Relaxed crystal structures

La4In3 (I4/mmm), relaxed in r2SCAN:
{"group": "I4/mmm", "cell": {"a": 4.004, "c": 28.268}, "sites": [["In", "2a", 0, 0, 0], ["In", "4e", 0, 0, 0.1393], ["La", "4e", 0, 0, 0.4302], ["La", "4e", 0, 0, 0.2946]]}

La4Al3 (I4/mmm), relaxed in r2SCAN:
{"group": "I4/mmm", "cell": {"a": 3.863, "c": 27.597}, "sites": [["Al", "2a", 0, 0, 0], ["Al", "4e", 0, 0, 0.1362], ["La", "4e", 0, 0, 0.4317], ["La", "4e", 0, 0, 0.2978]]}

La4In3 (R-3), relaxed in r2SCAN:
{"group": "R-3", "cell": {"a": 14.846, "c": 6.919}, "sites": [["La", "3a", 0, 0, 0], ["La", "3b", 0, 0, 0.5], ["La", "18f", 0.0641, 0.258, 0.215], ["In", "18f", 0.06, 0.2334, 0.7282]]}

La4Tl3 (I4/mmm), relaxed in r2SCAN:
{"group": "I4/mmm", "cell": {"a": 4.017, "c": 28.39}, "sites": [["Tl", "2a", 0, 0, 0], ["Tl", "4e", 0, 0, 0.1399], ["La", "4e", 0, 0, 0.43], ["La", "4e", 0, 0, 0.2945]]}

La4Al3 (P6/mmm), relaxed in r2SCAN:
{"group": "P6/mmm", "cell": {"a": 5.879, "c": 6.491}, "sites": [["Al", "3f", 0.5, 0, 0], ["La", "2e", 0, 0, 0.2316], ["La", "2d", "1/3", "2/3", 0.5]]}

La4Al3 (P6/mmm), relaxed in PBEsol:
{"group": "P6/mmm", "cell": {"a": 5.807, "c": 6.344}, "sites": [["Al", "3f", 0.5, 0, 0], ["La", "2e", 0, 0, 0.2337], ["La", "2d", "1/3", "2/3", 0.5]]}

La4Tl3 (R-3), relaxed in r2SCAN:
{"group": "R-3", "cell": {"a": 14.915, "c": 6.975}, "sites": [["La", "3a", 0, 0, 0], ["La", "3b", 0, 0, 0.5], ["La", "18f", 0.0625, 0.2606, 0.1911], ["Tl", "18f", 0.0544, 0.2244, 0.7159]]}

La4In3 (R-3), relaxed in PBEsol:
{"group": "R-3", "cell": {"a": 14.574, "c": 6.771}, "sites": [["La", "3a", 0, 0, 0], ["La", "3b", 0, 0, 0.5], ["La", "18f", 0.0641, 0.2556, 0.2233], ["In", "18f", 0.0613, 0.2384, 0.7309]]}
